Relaxed structures from a DFT study of PH3 adsorbed on Si-terminated CoSi2(111)

They can include metastable forms and reference structures, such as a clean host or a free molecule. Learned potentials proposed many of the starting structures, and made any amorphous part.

A slab (Co36H3PSi72), relaxed in rev-vdW-DF2 with the first 54 atoms held:
112
Lattice="11.3475 0 0 -5.6737 9.8272 0 0 0 27.5" pbc="T T F"
Si 0 2.184 6
Si 3.783 2.184 6
Si 7.565 2.184 6
Si -1.891 5.46 6
Si 1.891 5.46 6
Si 5.674 5.46 6
Si -3.782 8.735 6
Si 0 8.735 6
Si 3.783 8.735 6
Co 1.891 1.092 6.772
Co 5.674 1.092 6.772
Co 9.456 1.092 6.772
Co 0 4.368 6.772
Co 3.783 4.368 6.772
Co 7.565 4.368 6.772
Co -1.891 7.643 6.772
Co 1.891 7.643 6.772
Co 5.674 7.643 6.772
Si 0 0 7.544
Si 3.783 0 7.544
Si 7.565 0 7.544
Si -1.891 3.276 7.544
Si 1.891 3.276 7.544
Si 5.674 3.276 7.544
Si -3.783 6.552 7.544
Si 0 6.552 7.544
Si 3.783 6.552 7.544
Si 1.891 1.092 9.088
Si 5.674 1.092 9.088
Si 9.456 1.092 9.088
Si 0 4.368 9.088
Si 3.783 4.368 9.088
Si 7.565 4.368 9.088
Si -1.891 7.643 9.088
Si 1.891 7.643 9.088
Si 5.674 7.643 9.088
Co 0 0 9.861
Co 3.783 0 9.861
Co 7.565 0 9.861
Co -1.891 3.276 9.861
Co 1.891 3.276 9.861
Co 5.674 3.276 9.861
Co -3.783 6.552 9.861
Co 0 6.552 9.861
Co 3.783 6.552 9.861
Si 0 2.184 10.633
Si 3.783 2.184 10.633
Si 7.565 2.184 10.633
Si -1.891 5.46 10.633
Si 1.891 5.46 10.633
Si 5.674 5.46 10.633
Si -3.782 8.735 10.633
Si 0 8.735 10.633
Si 3.783 8.735 10.633
Si 3.811 0.001 12.196
Si -1.863 3.26 12.185
Si 1.921 3.262 12.189
Si 5.701 3.26 12.189
Si 0.042 6.527 12.197
Si 3.809 6.532 12.189
Si 7.578 6.526 12.196
Si -5.645 9.811 12.185
Si 1.919 9.811 12.185
Co 0.027 2.168 12.928
Co 7.591 2.169 12.928
Co -1.865 5.444 12.93
Co -3.756 8.72 12.929
Co 0.027 8.72 12.93
Co 3.809 8.72 12.928
Co 3.808 2.193 12.963
Co 1.935 5.434 12.964
Co 5.678 5.433 12.963
Si 1.912 1.08 13.709
Si 5.696 1.081 13.709
Si 9.477 1.08 13.697
Si 0.021 4.353 13.71
Si 7.586 4.354 13.709
Si -1.87 7.631 13.704
Si 1.914 7.633 13.71
Si 5.694 7.632 13.709
Si 3.803 4.356 13.797
Si -0.003 2.162 15.227
Si 7.603 2.162 15.226
Si -1.873 5.447 15.241
Si -3.766 8.726 15.239
Si 0.02 8.725 15.241
Si 3.8 8.749 15.227
Si 3.8 2.191 15.279
Si 1.924 5.441 15.278
Si 5.676 5.441 15.278
Co 1.91 1.079 16.013
Co 5.686 1.079 16.013
Co 9.472 1.083 16.009
Co 0.016 4.363 16.015
Co 7.582 4.363 16.013
Co -1.875 7.634 16.009
Co 1.903 7.632 16.015
Co 5.694 7.633 16.013
Co 3.798 4.359 16.273
Si 1.812 3.214 16.662
Si 5.778 3.216 16.661
Si -1.88 3.266 16.696
Si -3.758 6.553 16.679
Si -0.003 6.553 16.684
Si 3.797 6.651 16.662
Si -5.664 9.821 16.694
Si -1.88 9.805 16.68
Si 1.905 9.823 16.696
P 3.792 4.365 18.447
H 3.793 3.113 19.134
H 2.709 4.991 19.136
H 4.876 4.99 19.135

A slab (Co36H3PSi72), relaxed in rev-vdW-DF2 with the first 54 atoms held:
112
Lattice="11.3475 0 0 -5.6737 9.8272 0 0 0 27.5" pbc="T T F"
Si 0 2.184 6
Si 3.783 2.184 6
Si 7.565 2.184 6
Si -1.891 5.46 6
Si 1.891 5.46 6
Si 5.674 5.46 6
Si -3.782 8.735 6
Si 0 8.735 6
Si 3.783 8.735 6
Co 1.891 1.092 6.772
Co 5.674 1.092 6.772
Co 9.456 1.092 6.772
Co 0 4.368 6.772
Co 3.783 4.368 6.772
Co 7.565 4.368 6.772
Co -1.891 7.643 6.772
Co 1.891 7.643 6.772
Co 5.674 7.643 6.772
Si 0 0 7.544
Si 3.783 0 7.544
Si 7.565 0 7.544
Si -1.891 3.276 7.544
Si 1.891 3.276 7.544
Si 5.674 3.276 7.544
Si -3.783 6.552 7.544
Si 0 6.552 7.544
Si 3.783 6.552 7.544
Si 1.891 1.092 9.088
Si 5.674 1.092 9.088
Si 9.456 1.092 9.088
Si 0 4.368 9.088
Si 3.783 4.368 9.088
Si 7.565 4.368 9.088
Si -1.891 7.643 9.088
Si 1.891 7.643 9.088
Si 5.674 7.643 9.088
Co 0 0 9.861
Co 3.783 0 9.861
Co 7.565 0 9.861
Co -1.891 3.276 9.861
Co 1.891 3.276 9.861
Co 5.674 3.276 9.861
Co -3.783 6.552 9.861
Co 0 6.552 9.861
Co 3.783 6.552 9.861
Si 0 2.184 10.633
Si 3.783 2.184 10.633
Si 7.565 2.184 10.633
Si -1.891 5.46 10.633
Si 1.891 5.46 10.633
Si 5.674 5.46 10.633
Si -3.782 8.735 10.633
Si 0 8.735 10.633
Si 3.783 8.735 10.633
Si -1.86 3.257 12.192
Si 1.923 3.257 12.193
Si 5.705 3.258 12.193
Si -3.751 6.534 12.193
Si 0.032 6.532 12.192
Si 3.813 6.534 12.179
Si -5.642 9.809 12.193
Si -1.859 9.808 12.189
Si 1.924 9.809 12.192
Co 0.028 2.167 12.946
Co 3.812 2.161 12.931
Co 7.595 2.168 12.945
Co -1.862 5.442 12.945
Co 1.92 5.441 12.945
Co 5.704 5.442 12.944
Co -3.748 8.721 12.931
Co 0.025 8.721 12.93
Co 3.813 8.72 12.945
Si 1.916 1.077 13.715
Si 5.697 1.077 13.713
Si 9.48 1.081 13.714
Si 0.021 4.353 13.714
Si 3.807 4.35 13.696
Si 7.591 4.353 13.713
Si -1.867 7.63 13.713
Si 1.913 7.631 13.695
Si 5.7 7.631 13.696
Si 3.805 2.161 15.243
Si -3.752 8.726 15.243
Si 0.015 8.726 15.244
Si 0.026 2.169 15.265
Si 7.586 2.169 15.264
Si -1.868 5.448 15.264
Si 1.901 5.439 15.261
Si 5.71 5.439 15.26
Si 3.805 8.738 15.261
Co 1.917 1.077 16.021
Co 5.691 1.077 16.018
Co 9.477 1.082 16.025
Co 3.803 4.345 15.987
Co 0.02 4.355 16.025
Co 7.587 4.355 16.024
Co -1.87 7.635 16.018
Co 1.904 7.637 15.986
Co 5.702 7.637 15.989
Si 3.801 6.541 16.602
Si -1.875 3.267 16.697
Si 1.914 3.261 16.68
Si 5.683 3.261 16.679
Si 0.014 6.55 16.682
Si -3.765 6.551 16.68
Si -5.651 9.815 16.681
Si -1.874 9.817 16.702
Si 1.9 9.816 16.682
P 3.77 6.534 18.889
H 2.657 5.895 19.501
H 4.861 5.895 19.541
H 3.759 7.804 19.529
